Relaxed structures from a DFT study of Pb at the Σ9 (221)[1-10] symmetric tilt grain boundary in fcc Cu

They can include metastable forms and reference structures, such as a clean host or a free molecule. Learned potentials proposed many of the starting structures, and made any amorphous part.

A periodic cell (Cu159Pb), relaxed in r2SCAN with the first 24 atoms held:
160
Lattice="5.0567 7.5851 0 -5.0567 7.5851 0 0 0 24.3459" pbc="T T T"
Cu 0 0.867 0.545
Cu -2.528 8.452 0.545
Cu 0 8.452 0.545
Cu 2.528 8.452 0.545
Cu -1.264 2.915 1.049
Cu 1.264 2.915 1.049
Cu -1.264 10.5 1.049
Cu 1.264 10.5 1.049
Cu -2.529 5.087 1.557
Cu 0 5.087 1.557
Cu 2.529 5.087 1.557
Cu 0 12.672 1.557
Cu -3.793 8.88 22.789
Cu -1.264 8.88 22.789
Cu 1.264 8.88 22.789
Cu 3.793 8.88 22.789
Cu -2.529 6.708 23.297
Cu 0 6.707 23.297
Cu 2.529 6.708 23.297
Cu 0 14.293 23.297
Cu -1.264 4.66 23.801
Cu 1.264 4.66 23.801
Cu -1.264 12.245 23.801
Cu 1.264 12.245 23.801
Cu -3.79 7.145 2.208
Cu -1.261 7.144 2.201
Cu 1.268 7.145 2.208
Cu 3.796 7.144 2.212
Cu -2.521 9.268 2.848
Cu 0.009 9.268 2.847
Cu 0.007 1.679 2.855
Cu 2.537 9.264 2.854
Cu -1.256 3.814 3.374
Cu 1.273 3.816 3.376
Cu -1.256 11.407 3.379
Cu 1.272 11.401 3.376
Cu -2.52 5.906 3.964
Cu 0.01 5.907 3.964
Cu 2.538 5.915 3.982
Cu 0.009 13.501 3.983
Cu -3.781 8.009 4.606
Cu -1.251 8 4.582
Cu 1.28 8.009 4.605
Cu 3.806 8.009 4.619
Cu 0.014 2.553 5.182
Cu -2.515 10.137 5.173
Cu 0.016 10.136 5.173
Cu 2.544 10.138 5.182
Cu -1.249 4.656 5.747
Cu 1.28 4.662 5.749
Cu -1.247 12.248 5.768
Cu 1.281 12.247 5.75
Cu -2.515 6.74 6.344
Cu 0.026 6.74 6.344
Cu 2.551 6.758 6.391
Cu 0.016 14.344 6.392
Cu -1.243 8.837 6.903
Cu -3.788 8.873 6.968
Cu 1.302 8.871 6.967
Cu 3.814 8.877 6.981
Cu 0.011 3.426 7.543
Cu -2.532 11.007 7.522
Cu 0.047 11.005 7.524
Cu 2.559 11.009 7.546
Cu -1.238 5.513 8.139
Cu 1.306 5.493 8.151
Cu -1.238 13.089 8.177
Cu 1.274 13.078 8.15
Cu -2.576 7.522 8.7
Cu 0.102 7.522 8.7
Cu 0.006 0.027 8.787
Cu 2.579 7.609 8.786
Cu -1.237 2.175 9.33
Cu 1.182 2.174 9.338
Cu 1.399 9.748 9.342
Pb -1.24 9.601 9.521
Cu -2.477 4.362 9.961
Cu 0.016 4.365 9.964
Cu 2.522 4.394 10.009
Cu 0.075 11.974 10.005
Cu -3.739 6.444 10.592
Cu 1.275 6.447 10.591
Cu 3.827 6.393 10.612
Cu -1.233 6.491 10.565
Cu 0.04 0.933 11.201
Cu 2.583 8.518 11.201
Cu -1.219 2.993 11.611
Cu 1.271 3.034 11.632
Cu 1.348 10.623 11.63
Cu 0.116 8.532 11.741
Cu -2.545 8.531 11.755
Cu -1.216 10.732 11.789
Cu -2.485 6.422 12.702
Cu -0.008 6.43 12.702
Cu 2.519 6.659 12.705
Cu 0.047 14.242 12.706
Cu -1.245 4.498 13.387
Cu 1.329 4.59 13.367
Cu 1.234 12.171 13.366
Cu -1.247 12.314 13.422
Cu 0.039 2.392 13.723
Cu 2.545 9.974 13.722
Cu -2.497 10.072 13.801
Cu 0.024 10.065 13.802
Cu -3.726 7.953 14.343
Cu -1.244 7.955 14.275
Cu 1.241 7.951 14.347
Cu 3.814 7.945 14.389
Cu -2.499 5.854 15.085
Cu 0.007 5.855 15.086
Cu 2.523 5.909 15.111
Cu 0.042 13.494 15.11
Cu -1.245 3.681 15.637
Cu 1.277 3.718 15.634
Cu -1.244 11.332 15.647
Cu 1.29 11.302 15.634
Cu 0.029 1.605 16.159
Cu -2.5 9.205 16.163
Cu 0.006 9.203 16.164
Cu 2.534 9.189 16.16
Cu -3.762 7.145 16.824
Cu -1.25 7.143 16.799
Cu 1.264 7.144 16.825
Cu 3.808 7.142 16.837
Cu -2.509 5.011 17.406
Cu 0.009 5.01 17.406
Cu 2.538 5.019 17.415
Cu 0.02 12.605 17.414
Cu -1.251 2.883 17.972
Cu 1.278 2.891 17.97
Cu -1.251 10.483 17.974
Cu 1.276 10.476 17.97
Cu 0.014 0.818 18.594
Cu -2.513 8.407 18.591
Cu 0.007 8.405 18.591
Cu 2.536 8.402 18.594
Cu -3.779 6.305 19.179
Cu -1.254 6.307 19.172
Cu 1.272 6.304 19.179
Cu 3.803 6.304 19.184
Cu -2.519 4.172 19.744
Cu 0.008 4.172 19.744
Cu 2.536 4.174 19.747
Cu 0.01 11.759 19.747
Cu -1.258 2.087 20.373
Cu 1.271 2.088 20.372
Cu -1.258 9.674 20.373
Cu 1.27 9.673 20.372
Cu -5.05 7.587 20.974
Cu -2.522 7.588 20.973
Cu 0.005 7.587 20.974
Cu 2.534 7.586 20.975
Cu -1.26 5.454 21.493
Cu 1.268 5.454 21.496
Cu -1.26 13.039 21.498
Cu 1.27 13.039 21.496
Cu 0.002 3.341 22.14
Cu -2.527 10.926 22.141
Cu 0.002 10.926 22.141
Cu 2.531 10.926 22.141

A slab (Cu159Pb), relaxed in r2SCAN with the first 24 atoms held:
160
Lattice="5.0567 7.5851 0 -5.0567 7.5851 0 0 0 36.21" pbc="T T F"
Cu -3.795 8.882 16.549
Cu -1.267 8.882 16.549
Cu 1.262 8.882 16.549
Cu 3.79 8.882 16.549
Cu -2.531 6.708 17.066
Cu -0.002 6.707 17.066
Cu 2.526 6.708 17.066
Cu -0.002 14.293 17.066
Cu -1.267 4.665 17.564
Cu 1.262 4.665 17.564
Cu -1.267 12.25 17.564
Cu 1.262 12.25 17.564
Cu -0.002 0.872 18.65
Cu -2.531 8.457 18.65
Cu -0.002 8.457 18.65
Cu 2.526 8.457 18.65
Cu -1.267 2.915 19.148
Cu 1.262 2.915 19.148
Cu -1.267 10.5 19.148
Cu 1.262 10.5 19.148
Cu -2.531 5.089 19.665
Cu -0.002 5.089 19.665
Cu 2.526 5.089 19.665
Cu -0.002 12.674 19.665
Cu -2.526 6.703 6.481
Cu 0.003 6.702 6.48
Cu 2.531 6.702 6.48
Cu 0.003 14.288 6.481
Cu -1.261 4.631 6.992
Cu 1.267 4.632 6.992
Cu -1.262 12.216 6.992
Cu 1.267 12.217 6.993
Cu 0.003 2.545 7.545
Cu -2.525 10.131 7.546
Cu 0.003 10.131 7.546
Cu 2.531 10.131 7.545
Cu -3.79 8.057 8.108
Cu -1.261 8.057 8.108
Cu 1.267 8.057 8.108
Cu 3.795 8.056 8.108
Cu -2.525 5.92 8.776
Cu 0.003 5.92 8.775
Cu 2.532 5.92 8.775
Cu 0.003 13.505 8.776
Cu -1.261 3.785 9.339
Cu 1.267 3.786 9.339
Cu -1.262 11.371 9.34
Cu 1.267 11.371 9.339
Cu 0.003 1.677 9.928
Cu -2.526 9.262 9.928
Cu 0.003 9.262 9.928
Cu 2.531 9.262 9.928
Cu -3.79 7.176 10.537
Cu -1.262 7.176 10.538
Cu 1.266 7.176 10.537
Cu 3.795 7.176 10.538
Cu -2.527 5.056 11.122
Cu 0.001 5.056 11.122
Cu 2.529 5.056 11.122
Cu 0.001 12.641 11.122
Cu -1.263 2.942 11.712
Cu 1.265 2.942 11.712
Cu -1.263 10.527 11.711
Cu 1.265 10.527 11.712
Cu 0.001 0.849 12.33
Cu -2.528 8.434 12.331
Cu 0.001 8.434 12.331
Cu 2.529 8.434 12.33
Cu -3.791 6.331 12.912
Cu -1.263 6.331 12.912
Cu 1.265 6.331 12.912
Cu 3.794 6.331 12.912
Cu -2.528 4.204 13.488
Cu 0 4.204 13.488
Cu 2.529 4.204 13.486
Cu 0 11.789 13.487
Cu -1.264 2.109 14.118
Cu 1.264 2.11 14.118
Cu -1.264 9.694 14.116
Cu 1.265 9.695 14.118
Cu 0 0.018 14.721
Cu -2.529 7.603 14.722
Cu 0 7.603 14.722
Cu 2.528 7.603 14.721
Cu -1.266 5.471 15.248
Cu 1.264 5.471 15.247
Cu -1.265 13.056 15.246
Cu 1.262 13.057 15.247
Cu -0.001 3.353 15.891
Cu -2.529 10.938 15.889
Cu -0.001 10.938 15.889
Cu 2.527 10.938 15.891
Cu -3.794 7.145 20.328
Cu -1.266 7.146 20.325
Cu 1.262 7.146 20.328
Cu 3.791 7.144 20.323
Cu -0.002 1.678 20.968
Cu -2.53 9.263 20.966
Cu -0.001 9.263 20.966
Cu 2.527 9.263 20.968
Cu -1.266 3.809 21.494
Cu 1.262 3.81 21.491
Cu -1.266 11.393 21.493
Cu 1.263 11.395 21.491
Cu -2.527 5.901 22.097
Cu -0.003 5.902 22.097
Cu 2.527 5.901 22.097
Cu -0.001 13.487 22.097
Cu -3.791 7.999 22.731
Cu -1.264 7.998 22.731
Cu 1.263 7.999 22.731
Cu 3.793 7.996 22.727
Cu 0.001 2.536 23.304
Cu -2.529 10.122 23.303
Cu 0.001 10.122 23.303
Cu 2.528 10.121 23.304
Cu -1.264 4.639 23.887
Cu 1.263 4.64 23.881
Cu -1.265 12.225 23.883
Cu 1.265 12.225 23.88
Cu -2.529 6.734 24.502
Cu 0.001 6.735 24.502
Cu 2.528 6.735 24.5
Cu 0.001 14.319 24.501
Cu -3.792 8.847 25.099
Cu -1.266 8.848 25.101
Cu 1.262 8.847 25.098
Cu 3.792 8.845 25.094
Cu 0.002 3.379 25.678
Cu -2.527 10.964 25.678
Cu 0 10.964 25.677
Cu 2.528 10.965 25.678
Cu -1.262 5.474 26.281
Cu 1.266 5.466 26.28
Cu -1.263 13.05 26.282
Cu 1.266 13.051 26.28
Cu -2.529 7.578 26.88
Cu 0.002 7.578 26.879
Cu 2.53 7.57 26.878
Cu 0 15.155 26.879
Cu -1.262 2.121 27.437
Cu 1.269 2.124 27.443
Cu 1.263 9.71 27.443
Cu -1.262 9.723 27.471
Cu -2.519 4.266 28.095
Cu -0.005 4.266 28.096
Cu 2.523 4.252 28.101
Cu 0.008 11.837 28.1
Cu -3.792 6.328 28.667
Cu -1.262 6.342 28.669
Cu 1.267 6.329 28.666
Cu 3.794 6.315 28.671
Cu -0.006 0.819 29.22
Cu -2.537 8.421 29.222
Cu 0.013 8.421 29.221
Cu 2.539 8.405 29.219
Cu -1.262 2.9 29.725
Cu 1.199 2.905 29.742
Cu 1.335 10.492 29.741
Pb -1.261 10.711 30.397

A slab (Cu160Pb), relaxed in r2SCAN with the first 24 atoms held:
161
Lattice="5.0567 7.5851 0 -5.0567 7.5851 0 0 0 36.21" pbc="T T F"
Cu -3.795 8.882 16.549
Cu -1.267 8.882 16.549
Cu 1.262 8.882 16.549
Cu 3.79 8.882 16.549
Cu -2.531 6.708 17.066
Cu -0.002 6.707 17.066
Cu 2.526 6.708 17.066
Cu -0.002 14.293 17.066
Cu -1.267 4.665 17.564
Cu 1.262 4.665 17.564
Cu -1.267 12.25 17.564
Cu 1.262 12.25 17.564
Cu -0.002 0.872 18.65
Cu -2.531 8.457 18.65
Cu -0.002 8.457 18.65
Cu 2.526 8.457 18.65
Cu -1.267 2.915 19.148
Cu 1.262 2.915 19.148
Cu -1.267 10.5 19.148
Cu 1.262 10.5 19.148
Cu -2.531 5.089 19.665
Cu -0.002 5.089 19.665
Cu 2.526 5.089 19.665
Cu -0.002 12.674 19.665
Pb -3.781 8.949 5.43
Cu -2.519 6.695 6.436
Cu 0.002 14.281 6.436
Cu 0.005 6.696 6.459
Cu 2.535 6.696 6.459
Cu 1.269 4.613 6.95
Cu -1.266 4.631 6.98
Cu -1.252 12.217 6.979
Cu 1.269 12.208 6.981
Cu -0.011 2.563 7.545
Cu -2.506 10.148 7.545
Cu 0.008 10.128 7.532
Cu 2.532 10.128 7.532
Cu 1.27 8.049 8.094
Cu -1.262 8.053 8.088
Cu 3.802 8.053 8.088
Cu -3.787 8.032 8.16
Cu -2.522 5.908 8.766
Cu 0.006 5.911 8.756
Cu 2.533 5.911 8.755
Cu 0.005 13.493 8.767
Cu -1.259 3.787 9.341
Cu 1.269 3.796 9.349
Cu -1.258 11.373 9.342
Cu 1.27 11.368 9.331
Cu 0.005 1.685 9.934
Cu -2.522 9.271 9.935
Cu 0.002 9.259 9.914
Cu 2.537 9.259 9.914
Cu -3.789 7.172 10.539
Cu -1.262 7.175 10.52
Cu 1.268 7.173 10.525
Cu 3.798 7.175 10.519
Cu -2.529 5.056 11.123
Cu 0 5.063 11.121
Cu 2.534 5.063 11.12
Cu 0.006 12.641 11.124
Cu -1.264 2.943 11.712
Cu 1.267 2.945 11.719
Cu -1.259 10.528 11.712
Cu 1.266 10.523 11.699
Cu 0 0.848 12.328
Cu -2.525 8.433 12.328
Cu 0.002 8.433 12.321
Cu 2.53 8.434 12.322
Cu -3.789 6.333 12.915
Cu -1.264 6.334 12.906
Cu 1.267 6.333 12.908
Cu 3.798 6.333 12.906
Cu -2.529 4.203 13.485
Cu 0.001 4.207 13.484
Cu 2.531 4.207 13.485
Cu 0.004 11.789 13.485
Cu -1.263 2.11 14.114
Cu 1.265 2.107 14.117
Cu -1.264 9.695 14.114
Cu 1.265 9.694 14.113
Cu -0.001 0.018 14.722
Cu -2.528 7.604 14.722
Cu 0 7.604 14.718
Cu 2.528 7.604 14.718
Cu -1.266 5.471 15.244
Cu 1.264 5.472 15.245
Cu -1.263 13.057 15.244
Cu 1.264 13.055 15.248
Cu -0.001 3.353 15.889
Cu -2.529 10.938 15.889
Cu -0.001 10.936 15.89
Cu 2.528 10.937 15.89
Cu -3.793 7.145 20.324
Cu -1.265 7.144 20.325
Cu 1.263 7.144 20.321
Cu 3.792 7.144 20.324
Cu -0.002 1.678 20.968
Cu -2.53 9.263 20.968
Cu -0.001 9.262 20.968
Cu 2.527 9.263 20.968
Cu -1.265 3.809 21.493
Cu 1.263 3.809 21.494
Cu -1.265 11.395 21.493
Cu 1.263 11.395 21.493
Cu -2.528 5.901 22.097
Cu 0.001 5.901 22.097
Cu 2.528 5.901 22.097
Cu 0 13.486 22.097
Cu -3.793 7.995 22.728
Cu -1.264 7.995 22.728
Cu 1.264 7.995 22.727
Cu 3.793 7.995 22.728
Cu 0.001 2.537 23.304
Cu -2.528 10.122 23.304
Cu 0.001 10.122 23.303
Cu 2.529 10.122 23.303
Cu -1.264 4.64 23.884
Cu 1.264 4.64 23.885
Cu -1.264 12.225 23.884
Cu 1.265 12.225 23.884
Cu -2.528 6.733 24.504
Cu 0.001 6.733 24.504
Cu 2.529 6.733 24.504
Cu 0.001 14.318 24.504
Cu -3.791 8.847 25.094
Cu -1.263 8.847 25.093
Cu 1.265 8.847 25.093
Cu 3.794 8.847 25.094
Cu 0.002 3.382 25.678
Cu -2.526 10.967 25.678
Cu 0.002 10.967 25.677
Cu 2.531 10.966 25.677
Cu -1.262 5.468 26.287
Cu 1.267 5.468 26.287
Cu -1.261 13.053 26.288
Cu 1.267 13.053 26.288
Cu -2.526 7.576 26.877
Cu 0.002 7.576 26.876
Cu 2.531 7.576 26.876
Cu 0.002 15.161 26.877
Cu -1.261 2.125 27.44
Cu 1.267 2.125 27.44
Cu -1.261 9.71 27.44
Cu 1.267 9.711 27.439
Cu -2.525 4.263 28.108
Cu 0.003 4.263 28.108
Cu 2.531 4.263 28.108
Cu 0.003 11.848 28.108
Cu -3.79 6.336 28.673
Cu -1.261 6.336 28.672
Cu 1.267 6.336 28.672
Cu 3.795 6.336 28.673
Cu 0.003 0.836 29.226
Cu -2.526 8.422 29.226
Cu 0.003 8.422 29.225
Cu 2.531 8.421 29.225
Cu -1.262 2.909 29.736
Cu 1.267 2.909 29.736
Cu -1.261 10.494 29.736
Cu 1.267 10.494 29.735

A slab (Cu159Pb), relaxed in r2SCAN with the first 24 atoms held:
160
Lattice="5.0567 7.5851 0 -5.0567 7.5851 0 0 0 36.21" pbc="T T F"
Cu -3.795 8.882 16.549
Cu -1.267 8.882 16.549
Cu 1.262 8.882 16.549
Cu 3.79 8.882 16.549
Cu -2.531 6.708 17.066
Cu -0.002 6.707 17.066
Cu 2.526 6.708 17.066
Cu -0.002 14.293 17.066
Cu -1.267 4.665 17.564
Cu 1.262 4.665 17.564
Cu -1.267 12.25 17.564
Cu 1.262 12.25 17.564
Cu -0.002 0.872 18.65
Cu -2.531 8.457 18.65
Cu -0.002 8.457 18.65
Cu 2.526 8.457 18.65
Cu -1.267 2.915 19.148
Cu 1.262 2.915 19.148
Cu -1.267 10.5 19.148
Cu 1.262 10.5 19.148
Cu -2.531 5.089 19.665
Cu -0.002 5.089 19.665
Cu 2.526 5.089 19.665
Cu -0.002 12.674 19.665
Cu -2.524 6.7 6.483
Cu 0.004 6.699 6.483
Cu 2.532 6.7 6.484
Cu 0.004 14.285 6.484
Cu -1.26 4.629 6.993
Cu 1.268 4.628 6.993
Cu -1.26 12.214 6.994
Cu 1.268 12.214 6.994
Cu 0.004 2.543 7.547
Cu -2.524 10.128 7.547
Cu 0.004 10.128 7.547
Cu 2.532 10.128 7.547
Cu -3.788 8.055 8.11
Cu -1.26 8.055 8.11
Cu 1.268 8.054 8.11
Cu 3.797 8.054 8.11
Cu -2.524 5.917 8.777
Cu 0.004 5.917 8.777
Cu 2.533 5.917 8.777
Cu 0.005 13.502 8.777
Cu -1.261 3.783 9.34
Cu 1.268 3.783 9.34
Cu -1.26 11.368 9.34
Cu 1.268 11.368 9.34
Cu 0.004 1.675 9.929
Cu -2.524 9.26 9.93
Cu 0.004 9.26 9.929
Cu 2.533 9.26 9.929
Cu -3.789 7.174 10.539
Cu -1.261 7.174 10.538
Cu 1.267 7.174 10.539
Cu 3.796 7.174 10.539
Cu -2.526 5.054 11.123
Cu 0.002 5.054 11.122
Cu 2.531 5.054 11.123
Cu 0.002 12.639 11.123
Cu -1.263 2.94 11.712
Cu 1.266 2.94 11.713
Cu -1.263 10.525 11.712
Cu 1.266 10.525 11.712
Cu 0.001 0.848 12.331
Cu -2.527 8.432 12.332
Cu 0.001 8.432 12.331
Cu 2.53 8.432 12.33
Cu -3.791 6.329 12.912
Cu -1.263 6.329 12.912
Cu 1.266 6.329 12.912
Cu 3.795 6.329 12.913
Cu -2.528 4.202 13.487
Cu 0.001 4.203 13.487
Cu 2.529 4.203 13.488
Cu 0.001 11.788 13.487
Cu -1.264 2.108 14.117
Cu 1.265 2.109 14.118
Cu -1.264 9.694 14.118
Cu 1.265 9.694 14.117
Cu 0 0.018 14.722
Cu -2.529 7.602 14.722
Cu 0 7.602 14.722
Cu 2.528 7.603 14.721
Cu -1.265 5.471 15.247
Cu 1.263 5.471 15.247
Cu -1.264 13.056 15.247
Cu 1.264 13.056 15.247
Cu -0.001 3.353 15.89
Cu -2.529 10.937 15.891
Cu 0 10.938 15.89
Cu 2.528 10.937 15.89
Cu -3.793 7.144 20.323
Cu -1.266 7.144 20.324
Cu 1.262 7.144 20.323
Cu 3.791 7.144 20.322
Cu -0.002 1.678 20.965
Cu -2.53 9.262 20.968
Cu -0.001 9.262 20.966
Cu 2.527 9.263 20.968
Cu -1.267 3.81 21.491
Cu 1.262 3.809 21.491
Cu -1.266 11.394 21.491
Cu 1.263 11.395 21.491
Cu -2.53 5.901 22.103
Cu -0.001 5.901 22.094
Cu 2.527 5.9 22.094
Cu -0.001 13.486 22.094
Cu -3.793 7.995 22.727
Cu -1.265 7.995 22.727
Cu 1.263 7.994 22.725
Cu 3.792 7.994 22.725
Cu 0 2.536 23.3
Cu -2.529 10.12 23.302
Cu 0 10.12 23.3
Cu 2.528 10.122 23.299
Cu -1.263 4.64 23.883
Cu 1.262 4.639 23.878
Cu -1.265 12.224 23.878
Cu 1.26 12.224 23.883
Cu -2.529 6.738 24.513
Cu -0.001 6.732 24.5
Cu 2.527 6.731 24.498
Cu -0.001 14.318 24.5
Cu -3.792 8.842 25.094
Cu -1.268 8.842 25.095
Cu 1.262 8.844 25.088
Cu 3.792 8.844 25.087
Cu 0.004 3.376 25.672
Cu -2.529 10.963 25.672
Cu -0.006 10.96 25.672
Cu 2.528 10.965 25.666
Cu -1.265 5.474 26.279
Cu 1.266 5.468 26.276
Cu -1.264 13.053 26.277
Cu 1.266 13.058 26.279
Cu -2.528 7.589 26.921
Cu -0.004 7.575 26.878
Cu 2.529 7.575 26.872
Cu 0.005 15.16 26.878
Cu -1.261 2.121 27.427
Cu 1.278 2.109 27.443
Cu -1.278 9.693 27.445
Cu 1.262 9.706 27.427
Cu 2.529 4.247 28.085
Cu -2.527 4.257 28.078
Cu 0.004 4.252 28.078
Cu -0.003 11.837 28.078
Cu -3.813 6.305 28.67
Cu -1.242 6.305 28.669
Cu 1.274 6.32 28.662
Cu 3.784 6.32 28.662
Cu -0.035 0.839 29.219
Cu 0.036 8.424 29.22
Cu 2.529 8.423 29.209
Cu -1.271 2.925 29.715
Cu 1.25 2.949 29.726
Cu -1.245 10.535 29.727
Cu 1.274 10.51 29.715
Pb -2.527 8.172 30.215
